Relaxed surfaces of Hg3PbSn2NaK5 (Ama2)

Miller indices refer to the conventional cell with roughly a = 19.5 Å, b = 8.3 Å, c = 10.6 Å. A slab's termination, or an adsorbate's site, needn't be the most stable one. Unless it was free, the lattice is the bulk crystal's, which may come from another functional.

A (001) slab (12 Hg, 20 K, 4 Na, 4 Pb and 8 Sn atoms), relaxed in r2SCAN+rVV10 with the first 12 atoms held:
48
Lattice="8.266 0 0 0 19.3903 0 0 0 24.6031" pbc="T T F"
K 5.383 1.593 11.444
K 5.383 8.102 11.444
K 2.883 11.288 11.444
K 2.883 17.797 11.444
K 2.739 4.848 11.525
K 5.527 14.543 11.525
K 1.178 1.647 13.078
Na 6.826 4.848 13.104
K 1.178 8.048 13.078
K 7.088 11.343 13.078
Na 1.44 14.543 13.104
K 7.088 17.743 13.078
K 5.589 1.71 7.753
K 5.589 7.985 7.753
K 2.677 11.405 7.753
K 2.677 17.68 7.753
Na 2.534 4.848 8.181
Na 5.732 14.543 8.181
Hg 0 0 9.385
Hg 0 9.695 9.385
Sn 2.25 1.67 9.47
Sn 2.25 8.025 9.47
Sn 6.016 11.365 9.47
Sn 6.016 17.721 9.47
Hg 8.227 3.237 9.678
Hg 8.227 6.458 9.678
Hg 0.039 12.932 9.678
Hg 0.039 16.153 9.678
Pb 5.87 4.848 9.835
Pb 2.396 14.543 9.835
Hg 4.133 0 14.794
Hg 4.044 3.249 14.825
Hg 4.044 6.446 14.825
Hg 4.133 9.695 14.794
Hg 4.222 12.944 14.825
Hg 4.222 16.141 14.825
Sn 6.353 1.683 14.978
Pb 1.655 4.848 15.04
Sn 6.353 8.013 14.978
Sn 1.913 11.378 14.978
Pb 6.611 14.543 15.04
Sn 1.913 17.708 14.978
K 1.574 1.563 16.743
K 6.605 4.848 16.749
K 1.574 8.133 16.743
K 6.692 11.258 16.743
K 1.661 14.543 16.749
K 6.692 17.828 16.743

A (001) slab (12 Hg, 20 K, 4 Na, 4 Pb and 8 Sn atoms), relaxed in r2SCAN+rVV10 with the first 22 atoms held:
48
Lattice="8.266 0 0 0 19.3903 0 0 0 26.1813" pbc="T T F"
K 5.383 1.593 11.444
K 5.383 8.102 11.444
K 2.883 11.288 11.444
K 2.883 17.797 11.444
K 2.739 4.848 11.525
K 5.527 14.543 11.525
K 1.178 1.647 13.078
Na 6.826 4.848 13.104
K 1.178 8.048 13.078
K 7.088 11.343 13.078
Na 1.44 14.543 13.104
K 7.088 17.743 13.078
Hg 4.133 0 14.802
Hg 4.133 9.695 14.802
Sn 6.35 1.682 14.902
Hg 4.061 3.244 14.906
Hg 4.061 6.452 14.906
Sn 6.35 8.013 14.902
Sn 1.916 11.377 14.902
Hg 4.205 12.939 14.906
Hg 4.205 16.147 14.906
Sn 1.916 17.709 14.902
K 5.575 1.819 7.848
K 5.575 7.876 7.848
K 2.691 11.515 7.848
K 2.691 17.571 7.848
Sn 2.293 1.531 9.598
Sn 2.293 8.164 9.598
Sn 5.973 11.226 9.598
Sn 5.973 17.859 9.598
Hg 0 0 9.738
Hg 0 9.695 9.738
Hg 0.097 3.209 9.818
Hg 0.097 6.486 9.818
Hg 8.169 12.905 9.818
Hg 8.169 16.181 9.818
Pb 6.044 4.848 9.975
Pb 2.222 14.543 9.975
Pb 1.628 4.848 14.999
Pb 6.638 14.543 14.999
K 1.495 1.413 16.71
K 6.896 4.848 16.708
K 1.495 8.282 16.71
K 6.771 11.108 16.71
K 1.37 14.543 16.708
K 6.771 17.977 16.71
Na 3.268 4.848 17.574
Na 4.998 14.543 17.574

A (011) slab (12 Hg, 20 K, 4 Na, 4 Pb and 8 Sn atoms), relaxed in r2SCAN+rVV10 with the first 17 atoms held:
48
Lattice="6.7192 0 0 0 19.3903 0 0 0 28.531" pbc="T T F"
K 4.892 11.343 12.1
K 4.892 17.743 12.1
Sn 3.001 1.682 12.64
Sn 3.001 8.013 12.64
Pb 2.971 14.543 12.924
K 6.342 1.647 13.958
K 6.342 8.048 13.958
K 1.807 4.848 14.234
Na 6.482 14.543 14.18
K 1.959 11.288 14.297
K 1.959 17.797 14.297
Pb 5.075 4.848 15.621
Sn 5.358 11.377 15.661
Sn 5.358 17.709 15.661
K 3.497 1.593 16.268
K 3.497 8.102 16.268
K 3.521 14.543 16.431
K 3.419 11.341 7.928
K 3.419 17.745 7.928
Pb 6.66 4.848 9.225
Sn 0.175 11.324 9.18
Sn 0.175 17.762 9.18
K 5.159 1.704 9.636
K 5.159 7.991 9.636
K 5.405 14.543 9.914
Hg 1.598 0.048 10.88
Hg 1.598 9.647 10.88
Hg 1.436 3.257 10.981
Hg 1.436 6.438 10.981
Hg 1.625 12.902 10.973
Hg 1.625 16.183 10.973
Na 4.595 4.848 11.872
Hg 0.022 0.072 17.36
Hg 6.677 3.268 17.381
Hg 6.677 6.427 17.381
Hg 0.022 9.623 17.36
Hg 0.068 12.955 17.454
Hg 0.068 16.131 17.454
Na 2.95 4.848 18.043
K 2.845 11.295 18.671
K 2.845 17.79 18.671
Sn 1.452 1.755 19.191
Sn 1.452 7.94 19.191
Pb 1.433 14.543 19.463
Na 5.026 14.543 19.913
K 4.838 1.436 20.252
K 4.838 8.259 20.252
K 0.586 4.848 20.693

A (013) slab (24 Hg, 40 K, 8 Na, 8 Pb and 16 Sn atoms), relaxed in r2SCAN+rVV10 with the first 45 atoms held:
96
Lattice="13.4833 0 0 0 19.3903 0 0 0 27.3086" pbc="T T F"
Pb 5.296 4.848 11.129
Na 10.785 4.848 11.304
K 11.036 11.343 11.383
K 11.036 17.743 11.383
K 1.765 4.848 11.494
K 1.929 11.288 11.476
K 1.929 17.797 11.476
Hg 7.642 0 11.807
Hg 7.642 9.695 11.807
Hg 7.534 3.244 11.875
Hg 7.534 6.452 11.875
Hg 7.666 12.939 11.931
Hg 7.666 16.147 11.931
K 13.203 1.647 12.309
K 13.203 8.048 12.309
Na 13.433 14.543 12.435
K 4.228 1.593 12.458
K 4.228 8.102 12.458
K 4.328 14.543 12.59
Sn 9.641 1.682 12.77
Sn 9.641 8.013 12.77
Pb 9.752 14.543 13.033
Sn 13.165 11.377 14.276
Sn 13.165 17.709 14.276
Pb 12.898 4.848 14.377
Na 4.903 4.848 14.552
K 5.154 11.343 14.631
K 5.154 17.743 14.631
K 9.366 4.848 14.742
K 9.531 11.288 14.724
K 9.531 17.797 14.724
Hg 1.759 0 15.055
Hg 1.652 3.244 15.123
Hg 1.652 6.452 15.123
Hg 1.759 9.695 15.055
Hg 1.784 12.939 15.179
Hg 1.784 16.147 15.179
K 7.32 1.647 15.556
K 7.32 8.048 15.556
K 11.829 1.593 15.706
K 11.829 8.102 15.706
Na 7.551 14.543 15.683
K 11.929 14.543 15.837
Sn 3.759 1.682 16.018
Sn 3.759 8.013 16.018
Sn 11.53 11.333 7.794
K 2.826 11.382 7.762
K 2.826 17.704 7.762
Sn 11.53 17.753 7.794
Pb 11.243 4.848 8.022
Na 2.729 4.848 8.23
K 8.036 11.539 8.292
K 8.036 17.547 8.292
K 7.859 4.848 8.627
Hg 13.461 0.058 8.749
Hg 13.461 9.637 8.749
Hg 13.395 3.255 8.867
Hg 13.395 6.44 8.867
Hg 13.448 12.918 8.937
Hg 13.448 16.167 8.937
K 10.369 1.561 9.092
K 10.369 8.134 9.092
K 5.49 1.569 9.189
K 5.49 8.126 9.189
K 10.465 14.543 9.233
Sn 2.096 1.693 9.531
Sn 2.096 8.002 9.531
Na 5.319 14.543 9.515
Pb 2.114 14.543 9.857
Sn 5.563 11.397 10.857
Sn 5.563 17.689 10.857
Pb 3.941 14.543 16.319
Pb 6.973 4.848 17.419
Sn 7.301 11.434 17.521
Sn 7.301 17.652 17.521
K 3.687 4.848 17.772
Na 11.971 4.848 17.775
K 3.808 11.226 17.891
K 3.808 17.86 17.891
Hg 9.447 9.72 18.031
Hg 9.447 19.365 18.031
Hg 9.276 3.281 18.067
Hg 9.276 6.414 18.067
Na 1.235 14.543 18.132
K 12.516 11.259 18.185
Hg 9.546 12.954 18.207
Hg 9.546 16.131 18.207
K 12.516 17.827 18.185
K 1.141 1.928 18.531
K 1.141 7.767 18.531
Sn 11.195 1.738 19.258
Sn 11.195 7.957 19.258
K 6.601 14.543 19.344
Pb 11.558 14.543 19.495
K 6.82 1.525 19.568
K 6.82 8.17 19.568

A (102) slab (18 Hg, 30 K, 6 Na, 6 Pb and 12 Sn atoms), relaxed in r2SCAN+rVV10 with the first 38 atoms held:
72
Lattice="8.266 0 0 -4.133 20.101 0 0 0 32.6281" pbc="T T F"
K 5.383 1.052 12.169
Hg 0 9.379 12.432
K 2.955 17.597 12.89
Sn -2.217 10.975 12.972
K 2.739 4.17 13.105
Hg 0.072 12.481 13.388
K 1.178 0.674 13.759
K 5.383 7.331 13.884
Pb 2.423 13.977 13.997
Hg 0.072 15.575 14.234
Na 6.826 3.754 14.627
Sn -2.217 17.083 14.641
K 2.883 10.405 14.724
Hg 0 18.732 14.988
K 1.178 6.848 15.446
Sn 6.35 0.227 15.527
K -2.739 13.523 15.66
Hg 4.061 1.732 15.943
K -1.178 10.027 16.314
K 2.883 16.684 16.439
Pb 1.71 3.228 16.553
Hg 4.061 4.827 16.789
Sn 6.35 6.335 17.196
Na 1.44 13.107 17.182
K -2.883 19.757 17.279
Hg 4.133 7.983 17.543
K -1.178 16.201 18.001
Sn 1.916 9.579 18.082
K 6.872 2.774 18.215
Hg 4.205 11.084 18.499
K 1.178 19.379 18.869
K 1.25 5.935 18.995
Pb -1.71 12.581 19.108
Hg 4.205 14.179 19.344
Na 2.693 2.358 19.738
K -1.25 9.008 19.834
Sn 1.916 15.687 19.751
Hg 4.133 17.336 20.098
K -1.448 18.79 7.741
K 5.595 2.187 8.702
Hg 4.007 13.482 9.045
Pb -1.946 15.327 9.011
Hg 4.049 16.945 9.364
Sn 1.846 18.622 9.496
K -1.134 11.875 9.659
Hg -4.104 20.037 10.074
K 5.225 7.631 10.162
Sn 2.297 1.482 10.315
K 1.308 15.087 10.431
Hg 0.1 3.029 10.962
K 2.888 11.218 11.261
K -1.251 18.063 11.383
Pb 6.016 4.5 11.593
Hg 0.01 6.181 11.83
Sn 2.223 7.808 12.109
Na -2.831 14.465 12.136
K 5.235 5.407 20.413
K 1.518 12.282 20.706
Sn -1.958 18.96 20.739
Hg 8.13 0.413 21.052
K 2.953 8.398 21.327
Pb 5.717 1.903 21.628
K -1.529 15.438 21.572
Hg -0.144 3.494 21.825
Na 5.874 11.068 22.184
Sn 2.199 4.894 22.281
K 1.572 18.366 22.395
Hg 0.034 6.708 22.638
Sn 5.989 7.999 23.201
K 2.468 1.467 23.32
Na 5.72 4.697 23.634
K 2.808 7.115 24.934
